Relaxed structures: BaCd on amorphous HfO2

The learned potential PET-MAD made the oxide and the electrode by melting and quenching. DFT then relaxed the atoms toward forces of 0.1 eV/Å.

A periodic stack of oxide and electrode (Ba15Cd14Hf42O84), relaxed in r2SCAN:
155
Lattice="10.5 0 0 0 10.5 0 0 0 26.9838" pbc="T T T"
Hf 3.523 5.648 0.071
O 8.489 2.965 0.247
Hf 5.048 0.071 0.387
O 0.855 2.082 0.879
Hf 6.522 6.975 0.908
O 6.554 9.13 0.881
O 10.301 7.711 1.06
O 8.615 0.598 1.462
O 0.26 4.571 1.518
O 5.158 5.612 1.491
O 3.008 4.149 1.568
O 2.714 6.749 1.619
O 1.464 9.846 1.704
O 4.236 9.412 1.938
Hf 9.985 9.575 1.88
O 8.187 6.407 2.1
O 5.571 1.052 2.227
Hf 10.152 6.201 2.415
Hf 1.539 3.145 2.484
Hf 2.65 8.551 2.724
O 6.158 7.553 2.875
Hf 3.857 5.293 3.023
Hf 6.291 9.549 3.015
Hf 8.623 1.801 3.079
O 8.539 8.793 3.177
O 2.519 1.663 3.549
O 0.797 7.532 3.536
O 10.336 2.874 3.613
O 10.076 0.31 3.668
Hf 4.522 1.621 3.83
O 4.886 3.666 3.77
O 3.764 7.123 4.004
O 7.48 0.538 4.051
O 7.623 3.255 4.107
O 2.159 4.578 4.063
Hf 7.737 7.002 4.115
O 9.289 5.557 4.165
O 4.87 10.225 4.467
O 2.059 9.52 4.565
O 6.877 8.724 5.042
Hf 1.042 1.004 5.088
O 6.217 5.946 5.07
Hf 8.753 9.809 5.214
Hf 9.327 3.812 5.331
Hf 6.115 3.867 5.474
Hf 0.924 8.101 5.473
O 9.34 7.829 5.551
O 5.381 1.919 5.779
Hf 4.432 6.803 5.83
O 9.772 1.862 5.851
O 2.029 2.483 6.142
Hf 2.078 4.503 6.192
O 0.169 9.942 6.183
O 4.273 4.775 6.328
O 2.331 6.801 6.275
Hf 5.785 10.167 6.321
O 0.154 4.796 6.466
O 7.796 4.149 6.583
O 7.688 10.436 6.806
O 4.887 8.379 6.885
Ba 9.037 5.957 8.246
Ba 3.954 2.404 8.311
Ba 9.372 1.072 8.387
Ba 3.424 8.155 9.081
Cd 1.782 4.871 9.613
Cd 5.945 0.113 10.027
Cd 7.109 3.419 10.549
Cd 1.832 0.451 10.572
Cd 10.456 8.589 10.656
Cd 10.041 3.831 11.489
Cd 1.335 6.498 12.213
Ba 7.778 6.68 12.346
Ba 3.959 4.077 12.587
Ba 8.277 0.784 12.89
Cd 1.191 1.861 12.965
Ba 3.94 9.733 13.076
Cd 3.041 6.475 14.99
Cd 6.975 8.778 15.071
Ba 0.228 8.605 15.168
Ba 10.419 4.014 15.415
Cd 6.006 5.939 15.624
Cd 1.999 1.113 15.664
Cd 4.317 8.797 16.304
Ba 5.16 2.369 16.58
Cd 10.172 1.037 17.577
Ba 7.581 8.457 18.471
Ba 3.332 5.951 18.623
Ba 2.496 10.261 18.938
Ba 8.095 3.087 19.642
O 5.362 1.489 19.734
O 8.002 0.133 20.176
Hf 4.119 2.883 20.374
O 10.099 4.702 20.385
O 5.755 8.907 20.356
O 7.613 6.749 20.543
O 2.721 4.482 20.842
Hf 0.989 3.373 20.878
O 4.696 6.533 20.854
Hf 6.18 0.189 21.047
Hf 9.793 10.496 21.025
O 2.56 1.803 21.153
O 9.996 2.002 21.311
O 1.32 9.918 21.443
Hf 9.323 6.229 21.469
O 5.24 3.977 21.681
Hf 6.181 7.534 21.78
O 9.518 8.512 21.822
Hf 3.818 5.539 22.324
O 6.982 1.521 22.406
O 8.388 3.885 22.394
Hf 1.057 8.096 22.429
O 4.633 0.396 22.534
Hf 2.694 0.396 22.724
O 2.098 6.383 22.847
O 6.781 9.407 22.806
O 0.815 3.476 22.929
Hf 6.578 3.381 23.013
O 9.468 0.315 23.079
O 7.777 6.98 23.19
O 10.161 6.146 23.329
O 2.816 8.954 23.282
Hf 9.547 2.402 23.397
O 4.816 7.042 23.438
Hf 8.677 8.885 23.762
O 3.246 4.258 23.874
Hf 6.201 0.502 24.2
O 0.25 8.649 24.177
Hf 1.235 5.079 24.25
O 5.236 2.359 24.354
O 2.295 1.219 24.509
O 6.791 4.685 24.492
O 7.78 2.225 24.686
O 9.677 4.039 24.785
Hf 8.538 5.862 24.81
Hf 3.797 8.117 24.916
O 7.787 10.124 25.117
Hf 3.495 2.804 25.289
O 4.91 9.819 25.343
O 10.328 1.718 25.54
O 2.377 6.631 25.533
O 8.841 7.73 25.496
O 1.867 3.922 25.974
O 0.004 5.836 25.989
Hf 0.42 7.871 26.089
O 2.163 9.147 26.068
Hf 6.721 3.58 26.184
Hf 8.577 0.95 26.411
O 4.721 3.99 26.425
O 4.84 7.124 26.441
Hf 1.485 0.527 26.473
O 6.406 1.366 26.569
Hf 10.396 3.636 26.693
O 7.458 5.492 26.668
O 10.141 9.947 26.759
O 3.403 1.255 26.863

A periodic stack of oxide and electrode (Ba15Cd14Hf42O84), relaxed in r2SCAN:
155
Lattice="10.5 0 0 0 10.5 0 0 0 26.7098" pbc="T T T"
Hf 7.702 0.221 0.134
Hf 5.509 3.275 0.202
O 9.592 7.738 0.307
O 4.762 1.149 0.44
O 7.391 2.145 0.612
O 1.228 5.56 0.891
Hf 2.994 7.194 0.85
O 9.609 10.142 1.029
O 4.037 3.167 1.637
O 9.923 3.172 1.685
O 3.836 9.203 1.738
Hf 0.346 1.26 1.821
O 7.106 6.834 1.787
Hf 5.712 8.362 1.754
O 2.401 0.782 1.873
O 6.818 10.078 1.92
O 6.354 4.119 1.994
O 1.546 8.008 2.007
Hf 10.065 8.344 2.286
O 4.307 6.813 2.367
Hf 4.343 1.389 2.497
Hf 7.854 2.876 2.529
Hf 0.372 4.753 2.582
O 9.606 6.306 2.556
Hf 4.511 4.857 2.713
O 2.419 4.854 3.174
O 0.52 10.201 3.243
O 8.918 1.223 3.283
O 6.319 1.657 3.311
Hf 2.396 9.337 3.313
O 0.89 2.408 3.704
Hf 7.792 6.292 3.71
O 8.595 8.526 3.68
O 8.512 4.363 3.826
O 5.995 8.59 3.874
Hf 7.268 10.342 3.968
O 3.781 0.132 4.116
O 3.936 2.738 4.139
O 0.608 7.836 4.232
O 5.911 5.444 4.302
Hf 2.205 3.524 4.848
O 0.536 4.978 4.815
O 3.165 8.046 4.791
Hf 10.255 1.096 4.991
Hf 1.773 6.615 5.399
O 8.75 6.613 5.464
O 8.676 10.336 5.491
O 6.033 0.114 5.596
Hf 4.89 8.747 5.635
Hf 9.79 8.542 5.659
Hf 4.222 1.307 5.832
O 3.19 5.078 5.907
O 9.482 2.611 6.038
O 0.619 10.117 5.997
Hf 9.257 4.622 6.099
Hf 5.385 4.954 6.225
O 2.361 2.087 6.253
O 5.424 7.089 6.573
O 5.081 2.912 6.722
O 7.316 4.561 6.693
O 0.807 7.508 6.793
O 3.864 10.055 6.829
Ba 7.456 1.86 7.652
Ba 1.811 9.441 8.306
Ba 2.497 3.476 8.551
Ba 7.021 6.972 8.717
Cd 9.992 5.037 9.019
Cd 9.952 2.216 10.482
Cd 4.175 5.955 10.46
Cd 4.678 8.868 11.059
Cd 8.944 5.65 11.614
Cd 1.413 0.465 11.717
Ba 4.582 2.079 12.191
Cd 7.889 2.966 12.318
Cd 1.339 3.493 12.339
Ba 8.319 9.826 12.47
Ba 1.539 7.236 12.6
Ba 5.893 6.1 13.714
Cd 4.759 9.424 13.921
Ba 9.614 4.276 15.022
Cd 6.457 2.838 15.104
Cd 2.524 4.38 15.093
Ba 1.781 0.48 15.253
Cd 0.897 7.346 16.283
Cd 3.725 7.58 16.27
Cd 4.154 2.659 16.82
Ba 6.155 10.267 17.146
Ba 6.161 5.104 18.388
Ba 1.892 4.728 18.679
Ba 8.989 7.98 19.151
O 7.454 10.302 19.489
O 8.358 5.468 19.659
Ba 2.7 8.905 19.685
O 4.724 0.124 20.001
O 2.224 2.174 19.955
Hf 4.199 1.97 20.065
O 9.521 2.514 20.127
O 6.184 2.718 20.133
Hf 7.752 1.524 20.421
O 2.453 6.407 20.688
O 5.07 5.089 20.786
O 0.666 10.314 20.772
O 0.491 4.64 20.867
Hf 0.66 1.79 21.081
Hf 9.035 4.487 21.138
O 4.704 8.053 21.072
Hf 6.213 9.363 21.105
O 9.904 7.544 21.628
Hf 4.065 6.375 21.906
O 6.944 0.639 22.039
O 7.954 2.97 22.034
O 4.211 2.651 22.085
Hf 5.958 3.78 22.107
Hf 0.945 6.188 22.108
O 7.356 5.393 22.46
O 1.835 8.192 22.514
Hf 0.027 9.402 22.473
O 9.762 0.898 22.711
O 1.447 2.399 22.795
Hf 8.085 7.429 22.794
O 6.492 8.746 22.996
O 9.717 5.325 23.074
O 2.361 5.327 23.192
O 4.804 4.906 23.371
Hf 7.907 1.355 23.744
Hf 3.091 3.392 23.779
O 4.354 7.404 23.859
O 9.149 8.705 23.979
O 6.675 3.009 24.105
O 1.047 10.048 24.19
Hf 8.153 4.49 24.323
Hf 2.539 8.25 24.433
O 9.25 2.847 24.485
Hf 0.528 1.763 24.585
O 6.974 6.924 24.722
O 0.659 7.339 24.731
O 2.769 1.637 24.849
Hf 5.796 8.837 24.866
O 6.684 0.238 25.019
O 1.269 3.71 25.028
O 3.965 9.685 25.034
O 9.195 0.462 25.336
Hf 4.864 5.791 25.284
O 4.191 3.817 25.487
Hf 0.811 5.512 25.653
O 2.803 6.418 25.651
Hf 10.319 9.178 25.679
O 9.245 5.393 25.829
O 6.661 4.901 26.045
Hf 2.971 0.416 26.399
O 1.913 8.979 26.359
O 0.946 1.167 26.562
Hf 7.856 6.718 26.598
O 4.924 7.541 26.576
O 7.088 8.724 26.562

A periodic stack of oxide and electrode (Ba15Cd14Hf42O84), relaxed in r2SCAN:
155
Lattice="10.5 0 0 0 10.5 0 0 0 25.9743" pbc="T T T"
O 1.139 0.417 0.327
O 7.754 3.001 0.714
O 10.037 5.475 0.702
Hf 6.14 9.209 0.895
O 2.046 6.033 0.981
O 9.881 8.29 0.993
O 5.198 2.696 1.205
O 0.053 3.094 1.231
O 2.813 3.654 1.23
O 7.57 5.477 1.162
O 4.648 6.008 1.197
O 7.511 7.766 1.461
O 4.837 0.153 1.615
Hf 10.345 1.14 1.644
Hf 1.301 7.842 1.649
Hf 6.785 1.522 1.699
Hf 8.935 4.174 1.956
O 2.563 9.395 1.984
Hf 3.619 1.804 2.316
O 7.569 10.144 2.275
Hf 6.279 6.342 2.467
O 5.327 8.205 2.565
Hf 3.213 5.159 2.663
O 1.555 1.573 2.789
O 8.608 2.084 2.813
Hf 8.883 8.626 2.791
O 10.254 10.193 3.137
O 2.689 7.173 3.255
O 0.104 7.544 3.354
O 3.903 3.429 3.54
O 7.225 4.524 3.505
O 6.003 1.854 3.633
Hf 3.795 8.918 3.617
O 9.796 4.542 3.742
O 4.878 5.727 3.869
O 3.614 0.476 4.034
O 7.868 7.221 3.995
O 1.775 4.995 4.273
Hf 1.321 0.462 4.41
Hf 5.561 3.866 4.572
Hf 8.213 1.902 4.827
Hf 1.337 6.908 4.915
Hf 8.473 5.482 5.008
O 1.941 9.062 4.96
O 10.186 1.572 5.064
Hf 5.376 0.677 5.293
Hf 0.549 3.546 5.29
O 4.996 9.192 5.311
O 7.428 0.179 5.408
O 2.012 2.043 5.571
O 6.516 2.568 5.89
O 8.972 3.633 5.949
O 10.126 6.328 5.892
O 6.609 5.493 6.056
O 4.233 4.064 6.16
O 2.796 6.808 6.423
Ba 7.465 8.421 6.619
O 4.259 1.155 6.848
Hf 4.56 5.924 6.837
O 1.307 3.978 7.038
Hf 3.047 2.792 7.18
Ba 3.087 9.311 7.451
Ba 7.319 3.686 8.115
Ba 0.885 5.799 8.713
Cd 5.437 7.367 9.247
Cd 4.21 4.626 9.57
Cd 2.382 2.297 10.104
Cd 8.182 7.861 10.298
Ba 10.056 0.233 10.546
Ba 5.175 0.171 10.688
Cd 8.681 5.232 11.216
Cd 6.457 3.477 11.618
Cd 3.765 3.27 12.448
Ba 5.125 6.713 12.567
Ba 0.255 2.953 13.083
Cd 7.742 8.99 13.141
Ba 0.303 7.392 13.208
Cd 7.692 5.026 14.21
Ba 6.596 1.387 14.39
Cd 2.693 5.064 14.361
Cd 9.876 10.319 14.962
Cd 6.172 8.224 15.499
Cd 9.131 3.132 16.245
Cd 1.171 4.372 16.523
Ba 5.072 4.379 16.726
Ba 2.596 7.624 17.245
Ba 8.707 6.591 17.407
Ba 1.988 1.299 17.621
Ba 8.357 0.197 18.246
O 0.815 6.595 19.086
O 5.448 4.496 19.223
O 0.678 9.933 19.173
O 9.198 4.588 19.362
O 8.821 8.456 19.4
O 3.836 8.118 19.486
Hf 0.641 4.52 19.577
O 0.888 2.472 19.73
O 6.959 6.487 19.86
Hf 4.753 6.345 20.093
Hf 0.178 8.165 20.102
Hf 7.435 4.503 20.263
O 6.557 9.879 20.257
O 6.838 2.582 20.384
Hf 4.721 3.116 20.743
Hf 4.498 9.62 20.667
O 2.81 0.322 20.832
O 9.114 0.7 20.841
Hf 0.686 0.765 20.781
O 3.208 5.328 20.819
Hf 7.58 8.025 21.02
Hf 7.247 0.917 21.528
O 9.455 7.142 21.476
O 5.409 7.809 21.465
O 5.095 1.282 21.582
O 5.637 4.806 21.633
O 0.665 4.957 21.598
O 0.937 9.002 21.77
O 8.169 4.466 22.145
O 3.413 3.135 22.369
O 1.175 1.497 22.568
Hf 2.411 5.023 22.743
O 4.347 9.633 22.707
O 7.25 9.59 22.704
Hf 3.274 1.032 22.802
O 7.298 7.004 22.837
Hf 9.663 5.691 22.934
O 7.814 1.47 23.424
Hf 6.466 5.213 23.4
O 2.574 7.005 23.404
Hf 5.713 8.348 23.537
Hf 1.083 8.516 23.724
O 10.072 9.968 23.955
O 0.817 5.154 24.055
O 2.172 10.259 24.08
O 5.168 6.499 24.223
O 9.928 7.299 24.256
Hf 0.505 1.298 24.504
O 10.016 3.107 24.478
O 6.018 3.555 24.456
Hf 8.185 10.23 24.506
O 4.244 1.131 24.644
O 8.253 5.167 24.556
Hf 8.075 2.972 24.781
O 3.224 4.803 24.785
O 2.037 2.579 24.945
O 7.266 8.478 25.099
Hf 4.093 2.948 25.515
Hf 3.514 6.725 25.469
O 4.602 8.69 25.488
O 2.005 8.222 25.678
O 9.232 1.056 25.784
O 6.773 0.42 25.877
Hf 1.165 4.253 25.867
Hf 8.713 6.805 25.932
Hf 3.15 10.339 25.971

A periodic stack of oxide and electrode (Ba15Cd14Hf42O84), relaxed in r2SCAN:
155
Lattice="10.5 0 0 0 10.5 0 0 0 26.9753" pbc="T T T"
Hf 2.96 2.201 0.04
Hf 5.896 4.385 0.03
O 9.149 0.57 0.112
Hf 0.179 6.783 0.067
O 8.976 8.527 0.066
O 4.195 0.538 0.222
O 0.964 1.802 0.357
Hf 3.353 7.263 0.658
Hf 7.319 7.334 0.701
O 8.667 3.239 0.765
O 6.929 10.379 1.047
O 0.46 4.605 1.113
O 9.073 6.329 1.191
O 5.663 2.923 1.393
O 5.381 7.786 1.49
O 0.645 9.812 1.497
O 6.685 5.508 1.602
O 1.522 6.857 1.591
O 2.92 3.277 1.727
Hf 7.487 1.829 1.775
O 3.168 8.956 1.789
O 3.784 5.681 1.903
Hf 9.189 9.639 1.921
Hf 4.979 9.988 1.9
Hf 9.041 4.626 2.28
O 7.827 8.242 2.528
Hf 1.828 5.019 2.699
O 3.406 0.816 2.854
O 8.766 0.761 2.972
O 5.923 1.114 3.016
Hf 5.341 6.174 3.14
Hf 1.909 10.017 3.113
Hf 4.347 2.692 3.175
O 7.828 3.234 3.261
O 0.038 4.14 3.58
O 5.494 4.323 3.833
O 8.563 5.859 3.814
O 10.109 9.008 3.829
O 5.173 9.313 3.818
O 0.908 0.986 4.144
O 2.763 3.812 4.243
O 3.742 6.524 4.357
O 1.163 6.25 4.458
Hf 8.117 7.767 4.461
O 6.232 7.157 4.833
O 2.446 8.955 4.793
Hf 6.12 0.283 4.964
Hf 9.506 0.485 5.034
Hf 6.891 3.359 5.085
O 5.146 2.117 5.184
O 7.803 9.617 5.179
Hf 9.915 5.16 5.318
Hf 1.408 2.563 5.45
Hf 4.362 8.249 5.433
O 7.697 1.572 5.471
Hf 0.68 8.169 5.63
Hf 2.727 5.647 5.932
O 9.426 7.078 5.899
O 8.184 4.457 6.126
O 10.218 1.945 6.251
O 1.03 4.37 6.301
O 10.354 9.765 6.444
O 5.043 9.897 6.407
O 4.178 6.892 6.917
O 1.622 7.061 6.956
Ba 4.233 1.569 7.831
Ba 6.661 5.857 7.819
Ba 9.994 0.883 8.628
Ba 2.69 7.672 9.256
Cd 9.586 6.993 10.322
Cd 8.83 4.163 10.569
Cd 6.178 3.056 10.678
Cd 2.068 0.257 11.023
Cd 4.967 0.312 11.308
Ba 2.909 3.638 11.712
Cd 10.416 2.174 12.265
Ba 6.468 6.566 12.362
Cd 10.259 5.361 12.848
Cd 3.505 8.58 12.754
Cd 7.643 2.548 13.234
Ba 10.262 9.086 13.16
Cd 6.774 10.222 13.595
Cd 0.483 3.289 14.984
Cd 5.527 3.523 15.195
Ba 2.643 6.122 15.206
Ba 2.946 0.642 15.38
Cd 5.354 8.359 15.432
Ba 8.655 5.846 15.827
Ba 8.322 1.258 16.643
Cd 9.958 8.965 17.128
Ba 6.693 8.302 18.812
Ba 5.144 4.215 18.862
Ba 2.1 8.145 18.864
Ba 0.656 3.414 19.303
O 8.748 1.515 19.356
Hf 9.782 10.293 20.1
O 7.449 4.236 20.421
O 0.013 8.412 20.378
O 3.163 3.857 20.543
O 5.542 2.193 20.685
Hf 7.586 2.273 20.826
O 5.669 9.056 21.104
O 0.829 5.319 21.164
O 5.122 5.798 21.187
O 8.066 7.375 21.279
O 2.903 7.529 21.371
O 8.178 10.403 21.414
O 3.061 0.366 21.493
Hf 10.141 6.897 21.631
Hf 3.821 2.304 21.718
O 9.446 2.735 21.734
Hf 3.152 5.503 21.821
Hf 6.977 5.605 21.805
O 0.204 0.217 21.943
Hf 3.894 9.133 22.017
O 1.86 2.608 22.516
Hf 7.134 8.896 22.471
O 7.232 1.857 22.912
Hf 0.211 3.781 22.91
O 9.127 5.363 22.857
Hf 9.176 1.044 23.13
O 4.131 3.874 23.174
Hf 1.604 0.768 23.301
O 0.336 7.674 23.256
O 6.677 4.407 23.383
O 1.767 5.265 23.529
O 6.863 7.054 23.46
O 4.233 1.293 23.626
O 5.286 9.086 23.672
O 2.667 9.358 23.698
O 3.812 6.594 23.803
O 8.119 9.844 24.024
Hf 5.828 2.59 24.154
Hf 1.927 7.564 24.383
O 10.451 0.387 24.625
O 9.52 3.162 24.596
Hf 8.235 4.88 24.666
Hf 3.203 4.752 24.926
Hf 5.479 7.249 24.905
Hf 4.268 10.327 25.187
O 6.129 0.826 25.355
O 2.381 0.698 25.469
O 7.02 3.442 25.662
O 1.826 3.493 25.701
O 9.929 5.383 25.767
O 4.41 3.246 25.876
O 3.86 8.386 25.884
O 7.096 6.032 25.988
O 0.973 8.461 26.002
Hf 7.67 10.15 25.969
O 2.102 6.254 26.06
O 6.496 8.541 26.116
O 4.599 5.819 26.234
Hf 0.589 10.457 26.443
Hf 10.412 3.379 26.533

A periodic stack of oxide and electrode (Ba15Cd14Hf42O84), relaxed in r2SCAN:
155
Lattice="10.5 0 0 0 10.5 0 0 0 25.6842" pbc="T T T"
Hf 1.311 1.491 0.218
Hf 10.344 8.827 0.324
Hf 7.811 1.402 0.567
O 9.754 2.3 0.636
O 5.823 2.225 0.726
O 7.919 5.239 0.732
O 1.255 10.104 1.102
O 8.962 10.244 1.118
O 8.999 7.639 1.209
O 0.082 4.72 1.427
O 6.378 10.291 1.462
O 0.992 7.641 1.629
O 2.671 5.47 1.696
O 6.668 7.367 1.709
O 3.87 9.285 1.843
O 5.657 4.649 1.858
O 1.252 2.254 2.119
O 7.819 2.668 2.279
Hf 7.893 8.981 2.315
Hf 9.829 3.132 2.612
Hf 2.052 9.026 2.645
O 3.991 1.375 2.659
Hf 7.275 5.637 2.708
Hf 5.595 2.798 2.766
Hf 1.113 5.797 2.771
Hf 5.067 10.208 3.297
O 9.138 4.933 3.518
Hf 2.383 2.234 3.717
O 1.541 0.111 3.756
O 6.653 9.187 3.908
O 9.337 9.343 3.899
O 6.216 1.314 4.049
O 1.256 4.036 3.953
O 1.468 7.495 4.107
O 9.54 1.936 4.204
O 4.087 3.349 4.155
O 6.636 4.15 4.269
O 7.717 6.895 4.314
O 3.99 9.418 4.817
Hf 10.413 0.27 4.973
O 4.727 6.284 5.176
Hf 7.645 2.152 5.315
Hf 7.888 8.766 5.474
O 1.501 1.884 5.584
Hf 8.709 5.524 5.564
Hf 5.027 4.418 5.671
O 8.368 0.317 5.943
O 0.255 5.565 5.947
Hf 0.83 7.569 6.017
O 8.748 3.609 6.199
Hf 4.402 7.917 6.168
Hf 1.199 3.784 6.335
O 9.136 7.445 6.433
O 0.521 9.537 6.434
O 6.078 2.658 6.505
O 3.127 4.052 6.572
O 6.285 8.597 6.601
Ba 3.964 1.162 6.799
O 2.55 7.303 6.829
Ba 7.352 3.201 8.826
Ba 3.377 5.527 8.946
Ba 7.009 7.823 8.993
Ba 0.573 0.073 9.128
Cd 0.394 3.701 9.317
Cd 3.817 8.996 9.273
Cd 3.984 1.292 10.175
Cd 7.818 0.13 11.36
Cd 2.11 7.683 11.356
Cd 9.286 2.661 11.832
Cd 5.636 5.761 11.89
Ba 9.66 6.222 11.934
Cd 5.698 2.548 12.169
Ba 2.333 3.507 12.42
Ba 4.595 9.357 12.914
Ba 10.297 10.118 13.818
Cd 7.504 7.947 14.127
Cd 1.731 7.242 14.402
Cd 7.107 0.833 14.499
Ba 7.37 4.322 14.525
Cd 4.17 5.635 14.547
Cd 0.709 4.515 15.192
Cd 2.434 9.578 16.118
Ba 3.883 2.434 16.532
Ba 9.19 6.407 17.185
Ba 5.948 9.166 17.153
Ba 9.784 2.279 17.457
Ba 2.77 6.348 18.022
O 2.174 1.981 18.794
Hf 1.892 10.486 18.822
O 8.955 4.327 18.995
O 8.592 8.033 19.131
O 5.019 2.895 19.252
Hf 6.907 3.975 19.334
O 0.393 6.298 19.36
O 7.569 1.978 19.467
O 5.199 7.763 19.489
O 10.359 10.243 19.463
O 3.986 0.093 19.578
O 6.772 9.977 19.616
O 2.045 8.597 19.659
Hf 10.416 8.083 20.137
Hf 5.695 1.173 20.231
O 3.066 4.841 20.238
Hf 8.598 0.361 20.364
Hf 2.997 2.883 20.397
O 6.792 5.743 20.354
Hf 7.104 7.874 20.464
Hf 3.966 8.814 20.531
Hf 9.996 4.859 20.635
O 0.81 3.243 20.835
O 9.152 6.719 21.352
O 4.42 1.933 21.622
O 8.302 9.272 21.583
O 8.293 4.035 21.686
O 9.544 1.394 21.812
O 2.04 0.62 21.901
O 7.009 0.985 21.85
O 0.442 8.561 22.021
O 5.311 9.241 21.996
Hf 2.822 5.531 22.129
O 0.833 5.731 22.131
O 3.073 7.804 22.098
O 4.837 5.825 22.241
Hf 6.841 5.376 22.427
Hf 0.78 2.107 22.583
O 2.697 3.439 22.61
O 6.794 7.432 22.591
Hf 8.034 2.4 23.027
Hf 1.836 9.498 23.169
Hf 7.07 9.742 23.208
O 6.092 3.482 23.299
Hf 10.123 6.996 23.273
Hf 4.727 7.516 23.521
Hf 4.329 2.352 23.637
O 9.871 3.174 23.577
O 8.492 5.734 23.945
O 5.478 0.678 24.046
O 3.135 6.237 24.131
O 0.75 0.549 24.16
O 8.062 0.68 24.281
O 0.885 8.252 24.431
O 8.78 8.373 24.386
O 3.537 9.093 24.37
O 5.911 6.028 24.655
O 0.451 5.762 24.759
O 6.068 8.696 24.805
O 7.793 3.153 25.009
O 1.389 3.312 25.077
O 4.093 3.882 25.061
O 3.265 1.218 25.222
Hf 9.643 4.293 25.271
Hf 7.511 7.107 25.42
Hf 2.351 5.02 25.476
Hf 6.067 4.172 25.591
Hf 4.652 10.228 25.627

A periodic stack of oxide and electrode (Ba15Cd14Hf42O84), relaxed in r2SCAN:
155
Lattice="10.5 0 0 0 10.5 0 0 0 26.7106" pbc="T T T"
O 10.19 0.399 0.135
Hf 8.637 5.834 0.103
Hf 3.453 1.851 0.235
Hf 6.556 3.127 0.423
O 4.644 8.662 0.645
Hf 5.935 10.417 0.718
O 4.025 6.082 0.89
O 9.854 8.245 0.923
O 8.382 3.815 0.989
Hf 5.875 6.911 1.022
O 2.117 8.554 1.107
O 7.39 9.098 1.13
O 5.354 1.85 1.542
O 10.043 5.472 1.53
O 2.903 0.418 1.712
O 2.643 3.011 1.793
Hf 0.69 10.088 1.829
Hf 0.624 3.761 1.866
O 7.725 6.554 1.897
Hf 0.863 7.083 2.029
O 5.976 4.652 2.16
Hf 3.895 4.642 2.397
O 1.862 5.225 2.487
Hf 3.747 8.962 2.541
O 0.509 1.787 2.593
Hf 8.645 8.484 2.684
O 5.446 10.186 2.714
O 9.291 10.403 2.764
Hf 8.047 4.659 2.918
O 5.17 7.44 2.907
O 7.469 2.704 3.345
Hf 2.508 1.625 3.5
O 2.406 7.68 3.454
O 9.773 6.958 3.585
O 4.288 2.966 3.694
O 9.855 3.778 3.739
Hf 5.8 1.483 3.766
O 1.557 10.259 3.836
Hf 9.208 1.573 3.868
O 4.018 5.465 4.242
O 7.342 8.19 4.245
O 3.956 0.531 4.54
O 7.447 0.56 4.718
O 7.497 5.488 4.653
O 2.004 3 4.843
Hf 5.765 6.708 4.873
Hf 2.579 6.836 5.258
Hf 8.875 6.96 5.399
O 10.19 1.128 5.462
Hf 0.619 4.366 5.51
O 5.52 2.234 5.74
Hf 4.016 3.786 5.735
O 9.37 8.901 5.729
Hf 0.739 9.852 5.67
O 4.291 7.681 5.799
Hf 7.36 9.573 6.102
O 1.275 7.943 6.204
O 2.28 5.11 6.411
O 5.376 5.11 6.366
Hf 4.145 0.741 6.549
O 9.744 5.502 6.468
O 7.103 7.456 6.492
O 2.253 0.095 6.726
O 5.64 10.006 7.015
Ba 7.437 3.708 7.094
O 3.515 2.521 7.259
Ba 1.143 1.947 8.289
Ba 5.374 7.459 8.415
Ba 0.474 6.863 8.558
Cd 8.982 10.116 8.582
Cd 8.25 8.216 10.559
Cd 6.841 4.651 10.75
Cd 9.591 3.927 10.836
Cd 2.874 8.313 10.839
Cd 0.328 9.946 10.807
Cd 2.839 0.724 11.414
Ba 6.664 1.017 11.407
Ba 3.222 4.607 11.445
Cd 6.155 7.156 12.126
Ba 10.145 6.768 13.321
Ba 0.079 1.862 13.654
Cd 3.97 1.989 13.702
Ba 3.732 8.768 14.178
Ba 6.376 4.595 14.513
Cd 2.594 4.617 14.673
Cd 7.173 8.235 14.766
Cd 6.251 1.02 15.284
Cd 0.766 9.349 15.919
Cd 8.65 10.348 16.255
Ba 2.939 1.614 16.962
Ba 1.195 5.997 17.541
Ba 8.616 2.888 18.09
Ba 6 8.978 18.15
Ba 10.404 9.628 19.363
O 2.895 1.467 19.607
O 10.416 6.924 19.66
O 7.83 4.539 19.775
O 7.872 8.517 19.998
Hf 8.287 6.477 20.054
Hf 1.478 2.818 20.199
O 5.632 10.331 20.421
O 5.355 2.944 20.494
O 10.232 2.258 20.849
O 1.777 4.729 20.811
Hf 4.378 1.294 20.976
O 6.512 6.329 20.991
Hf 6.424 4.369 21.307
Hf 0.838 6.498 21.409
Hf 7.155 9.578 21.569
O 9.175 10.372 21.581
O 9.336 6.063 21.812
O 2.83 2.639 21.904
O 2.941 6.661 22.015
O 0.95 8.399 22.111
O 3.055 10.386 22.084
O 7.962 3.512 22.319
Hf 9.096 1.76 22.493
O 7.16 0.924 22.593
Hf 2.889 4.63 22.672
Hf 3.438 8.507 22.658
O 5.496 8.627 22.759
O 4.907 4.527 22.91
O 8.206 8.484 23.035
Hf 10.115 9.401 23.202
O 4.725 1.393 23.301
O 0.858 5.374 23.254
O 0.676 0.767 23.405
Hf 8.995 4.907 23.418
Hf 2.727 1.369 23.573
O 7.168 5.735 23.868
O 9.843 3.061 23.983
O 2.257 3.307 24.218
Hf 6.73 7.772 24.252
O 8.933 0.607 24.458
Hf 6.389 1.112 24.506
O 2.962 8.58 24.515
O 3.197 5.585 24.731
Hf 5.266 4.881 24.923
O 6.521 3.085 25.015
O 10.167 8.713 24.989
Hf 1.248 4.872 25.234
O 9.73 5.379 25.246
O 6.774 9.648 25.237
Hf 0.114 1.629 25.323
O 5.188 6.984 25.415
O 2.124 1.148 25.572
O 4.775 0.754 25.901
O 7.885 7.484 25.924
Hf 3.164 7.427 26.152
Hf 8.791 9.465 26.193
O 4.464 3.587 26.443
O 0.68 3.322 26.546
O 6.651 5.23 26.498
O 1.49 6.354 26.577
O 7.321 1.227 26.66
